Relaxed structures from a DFT study of SiFI3 adsorbed on Ru/Si-terminated CsCl-type RuSi(110)

They can include metastable forms and reference structures, such as a clean host or a free molecule. Learned potentials proposed many of the starting structures, and made any amorphous part.

A slab (FI3Ru32Si33), relaxed in rev-vdW-DF2 with the first 32 atoms held:
69
Lattice="10.1525 0 0 -3.3842 9.5719 0 0 0 25" pbc="T T F"
Ru 0.846 1.196 6
Si 3.384 1.196 6
Ru 5.922 1.196 6
Si 8.46 1.196 6
Si 0 3.59 6
Ru 2.538 3.59 6
Si 5.076 3.59 6
Ru 7.614 3.59 6
Ru -0.846 5.982 6
Si 1.692 5.982 6
Ru 4.23 5.982 6
Si 6.768 5.982 6
Si -1.692 8.375 6
Ru 0.846 8.375 6
Si 3.384 8.375 6
Ru 5.922 8.375 6
Si 0 0 8.072
Ru 2.538 0 8.072
Si 5.076 0 8.072
Ru 7.614 0 8.072
Ru -0.846 2.393 8.072
Si 1.692 2.393 8.072
Ru 4.23 2.393 8.072
Si 6.768 2.393 8.072
Si -1.692 4.786 8.072
Ru 0.846 4.786 8.072
Si 3.384 4.786 8.072
Ru 5.922 4.786 8.072
Ru -2.538 7.179 8.072
Si 0 7.179 8.072
Ru 2.538 7.179 8.072
Si 5.076 7.179 8.072
Ru 0.84 1.199 10.086
Ru 5.923 1.198 10.087
Ru 2.534 3.594 10.086
Ru 7.59 3.61 10.115
Ru -0.874 5.999 10.115
Ru 4.263 5.963 10.121
Ru 0.845 8.374 10.087
Ru 5.952 8.351 10.121
Si 3.383 1.197 10.163
Si 8.458 1.196 10.176
Si 0.002 3.588 10.182
Si 5.072 3.582 10.191
Si 1.692 5.985 10.176
Si 6.768 5.983 10.224
Si -1.686 8.382 10.191
Si 3.382 8.377 10.185
Ru 2.545 0.022 12.118
Ru 4.212 2.379 12.118
Ru 9.296 2.391 12.124
Ru 0.844 4.796 12.124
Ru 2.542 7.174 12.124
Ru 4.236 9.57 12.124
Si -0.005 0.045 12.219
Si 6.769 2.347 12.225
Si -1.679 4.776 12.209
Si 3.34 4.775 12.219
Ru 5.921 4.759 12.224
Ru -2.513 7.189 12.224
Si 0.044 7.194 12.225
Si 5.061 7.19 12.235
Si 1.685 2.398 12.285
Si 1.701 9.566 12.303
I 5.485 4.388 14.975
I -2.309 7.728 14.974
I -0.695 4.09 15.95
Si 7.463 5.495 16.088
F 7.085 5.762 17.624

A slab (FI3Ru32Si33), relaxed in rev-vdW-DF2 with the first 32 atoms held:
69
Lattice="10.1525 0 0 -3.3842 9.5719 0 0 0 25" pbc="T T F"
Ru 0.846 1.196 6
Si 3.384 1.196 6
Ru 5.922 1.196 6
Si 8.46 1.196 6
Si 0 3.59 6
Ru 2.538 3.59 6
Si 5.076 3.59 6
Ru 7.614 3.59 6
Ru -0.846 5.982 6
Si 1.692 5.982 6
Ru 4.23 5.982 6
Si 6.768 5.982 6
Si -1.692 8.375 6
Ru 0.846 8.375 6
Si 3.384 8.375 6
Ru 5.922 8.375 6
Si 0 0 8.072
Ru 2.538 0 8.072
Si 5.076 0 8.072
Ru 7.614 0 8.072
Ru -0.846 2.393 8.072
Si 1.692 2.393 8.072
Ru 4.23 2.393 8.072
Si 6.768 2.393 8.072
Si -1.692 4.786 8.072
Ru 0.846 4.786 8.072
Si 3.384 4.786 8.072
Ru 5.922 4.786 8.072
Ru -2.538 7.179 8.072
Si 0 7.179 8.072
Ru 2.538 7.179 8.072
Si 5.076 7.179 8.072
Ru 0.822 1.218 10.115
Ru 5.918 1.201 10.086
Ru 2.51 3.606 10.115
Ru 7.647 3.57 10.121
Ru -0.817 5.958 10.121
Ru 4.23 5.981 10.087
Ru 0.841 8.378 10.086
Ru 5.924 8.377 10.087
Si 3.387 1.195 10.182
Si 8.456 1.189 10.191
Si 0 3.59 10.224
Si 5.076 3.592 10.176
Si 1.698 5.989 10.191
Si 6.766 5.984 10.185
Si -1.695 8.375 10.176
Si 3.383 8.376 10.163
Ru 4.228 2.403 12.124
Ru 5.926 4.781 12.124
Ru -2.532 7.177 12.124
Ru 2.545 7.201 12.118
Ru -0.856 9.57 12.124
Ru 4.212 9.557 12.118
Si 1.706 2.384 12.21
Si 6.723 2.382 12.219
Ru 9.305 2.366 12.224
Ru 0.871 4.796 12.224
Si 3.428 4.801 12.225
Si 8.445 4.797 12.235
Si -0.005 7.225 12.22
Si 6.769 9.526 12.224
Si 5.069 0.005 12.286
Si 5.085 7.172 12.303
I 8.864 1.994 14.974
I 1.074 5.332 14.974
I 2.679 1.69 15.962
Si 0.688 3.1 16.089
F 0.304 3.37 17.624

A slab (FI3Ru32Si33), relaxed in rev-vdW-DF2 with the first 32 atoms held:
69
Lattice="10.1525 0 0 -3.3842 9.5719 0 0 0 25" pbc="T T F"
Ru 0.846 1.196 6
Si 3.384 1.196 6
Ru 5.922 1.196 6
Si 8.46 1.196 6
Si 0 3.59 6
Ru 2.538 3.59 6
Si 5.076 3.59 6
Ru 7.614 3.59 6
Ru -0.846 5.982 6
Si 1.692 5.982 6
Ru 4.23 5.982 6
Si 6.768 5.982 6
Si -1.692 8.375 6
Ru 0.846 8.375 6
Si 3.384 8.375 6
Ru 5.922 8.375 6
Si 0 0 8.072
Ru 2.538 0 8.072
Si 5.076 0 8.072
Ru 7.614 0 8.072
Ru -0.846 2.393 8.072
Si 1.692 2.393 8.072
Ru 4.23 2.393 8.072
Si 6.768 2.393 8.072
Si -1.692 4.786 8.072
Ru 0.846 4.786 8.072
Si 3.384 4.786 8.072
Ru 5.922 4.786 8.072
Ru -2.538 7.179 8.072
Si 0 7.179 8.072
Ru 2.538 7.179 8.072
Si 5.076 7.179 8.072
Ru 0.818 1.212 10.115
Ru 5.953 1.179 10.119
Ru 2.538 3.588 10.087
Ru 7.641 3.566 10.119
Ru -0.85 5.984 10.085
Ru 4.231 5.983 10.087
Ru 0.844 8.378 10.085
Ru 5.898 8.397 10.115
Si 3.383 1.197 10.178
Si 8.461 1.196 10.221
Si 0.006 3.596 10.191
Si 5.074 3.591 10.184
Si 1.691 5.983 10.165
Si 6.767 5.983 10.178
Si -1.69 8.374 10.183
Si 3.38 8.367 10.191
Ru 2.535 0.002 12.124
Ru 4.233 2.391 12.124
Ru 0.854 4.804 12.121
Ru 5.926 4.784 12.124
Ru 2.523 7.165 12.121
Ru 7.611 7.181 12.124
Ru -0.826 2.406 12.219
Si 1.733 2.4 12.219
Si 6.753 2.404 12.235
Si -1.699 4.832 12.217
Si 5.084 7.138 12.219
Ru 4.225 9.548 12.219
Si -3.368 9.56 12.232
Si 1.646 9.564 12.216
Si 3.391 4.781 12.301
Si -0.007 7.183 12.298
I -0.599 2.932 14.964
I 3.796 9.153 14.962
F -3.124 9.377 15.83
Si 9.125 0.719 16.104
I 8.819 0.931 18.529

A slab (FI3Ru32Si33), relaxed in rev-vdW-DF2 with the first 32 atoms held:
69
Lattice="10.1525 0 0 -3.3842 9.5719 0 0 0 25" pbc="T T F"
Ru 0.846 1.196 6
Si 3.384 1.196 6
Ru 5.922 1.196 6
Si 8.46 1.196 6
Si 0 3.59 6
Ru 2.538 3.59 6
Si 5.076 3.59 6
Ru 7.614 3.59 6
Ru -0.846 5.982 6
Si 1.692 5.982 6
Ru 4.23 5.982 6
Si 6.768 5.982 6
Si -1.692 8.375 6
Ru 0.846 8.375 6
Si 3.384 8.375 6
Ru 5.922 8.375 6
Si 0 0 8.072
Ru 2.538 0 8.072
Si 5.076 0 8.072
Ru 7.614 0 8.072
Ru -0.846 2.393 8.072
Si 1.692 2.393 8.072
Ru 4.23 2.393 8.072
Si 6.768 2.393 8.072
Si -1.692 4.786 8.072
Ru 0.846 4.786 8.072
Si 3.384 4.786 8.072
Ru 5.922 4.786 8.072
Ru -2.538 7.179 8.072
Si 0 7.179 8.072
Ru 2.538 7.179 8.072
Si 5.076 7.179 8.072
Ru 0.843 1.198 10.085
Ru 5.923 1.197 10.087
Ru 2.536 3.592 10.085
Ru 7.59 3.611 10.115
Ru -0.874 5.998 10.115
Ru 4.261 5.965 10.119
Ru 0.846 8.374 10.087
Ru 5.949 8.352 10.119
Si 3.383 1.197 10.165
Si 8.459 1.197 10.178
Si 0.002 3.588 10.182
Si 5.072 3.582 10.191
Si 1.691 5.983 10.178
Si 6.769 5.982 10.221
Si -1.686 8.382 10.191
Si 3.382 8.377 10.184
Ru 2.546 0.018 12.121
Ru 4.216 2.379 12.121
Ru 9.303 2.395 12.124
Ru 0.843 4.788 12.124
Ru 2.541 7.176 12.124
Ru 4.233 9.57 12.124
Si -0.007 0.046 12.216
Si 6.776 2.352 12.219
Si -1.676 4.774 12.232
Si 3.338 4.777 12.216
Ru 5.917 4.762 12.219
Ru -2.518 7.192 12.219
Si 0.041 7.186 12.219
Si 5.061 7.19 12.235
Si 1.686 2.397 12.298
Si 1.699 9.567 12.301
I 5.49 4.37 14.962
I -2.289 7.722 14.963
F -1.43 4.597 15.832
Si 7.433 5.51 16.104
I 7.126 5.727 18.528

A slab (FI3Ru32Si33), relaxed in rev-vdW-DF2 with the first 32 atoms held:
69
Lattice="10.1525 0 0 -3.3842 9.5719 0 0 0 25" pbc="T T F"
Ru 0.846 1.196 6
Si 3.384 1.196 6
Ru 5.922 1.196 6
Si 8.46 1.196 6
Si 0 3.59 6
Ru 2.538 3.59 6
Si 5.076 3.59 6
Ru 7.614 3.59 6
Ru -0.846 5.982 6
Si 1.692 5.982 6
Ru 4.23 5.982 6
Si 6.768 5.982 6
Si -1.692 8.375 6
Ru 0.846 8.375 6
Si 3.384 8.375 6
Ru 5.922 8.375 6
Si 0 0 8.072
Ru 2.538 0 8.072
Si 5.076 0 8.072
Ru 7.614 0 8.072
Ru -0.846 2.393 8.072
Si 1.692 2.393 8.072
Ru 4.23 2.393 8.072
Si 6.768 2.393 8.072
Si -1.692 4.786 8.072
Ru 0.846 4.786 8.072
Si 3.384 4.786 8.072
Ru 5.922 4.786 8.072
Ru -2.538 7.179 8.072
Si 0 7.179 8.072
Ru 2.538 7.179 8.072
Si 5.076 7.179 8.072
Ru 0.849 1.207 10.09
Ru 5.928 1.192 10.128
Ru 2.582 3.563 10.111
Ru 7.608 3.595 10.086
Ru -0.869 5.994 10.093
Ru 4.242 5.981 10.088
Ru 0.835 8.39 10.114
Ru 5.907 8.383 10.117
Si 3.389 1.195 10.22
Si 8.451 1.21 10.187
Si -0.004 3.595 10.165
Si 5.082 3.588 10.191
Si 1.694 5.971 10.163
Si 6.764 5.969 10.183
Si -1.693 8.374 10.175
Si 3.374 8.369 10.205
Si 10.112 0.061 12.139
Ru -0.854 2.443 12.12
Ru 0.853 4.765 12.105
Ru 5.929 4.79 12.133
Ru 2.541 7.13 12.12
Ru 4.251 2.385 12.227
Si 6.79 2.406 12.166
Si 0.038 7.123 12.204
Si 5.081 7.147 12.204
Ru -2.508 7.206 12.17
Ru -0.922 9.562 12.159
Ru 4.245 9.555 12.221
Si 1.676 2.401 12.261
Si -1.677 4.819 12.303
Si 3.359 4.769 12.262
Si 1.613 9.466 12.39
I -1.846 8.409 14.638
Si 5.175 0.025 14.797
I 7.767 0.076 14.997
I 4.328 2.499 15.025
F 1.318 8.837 16.14
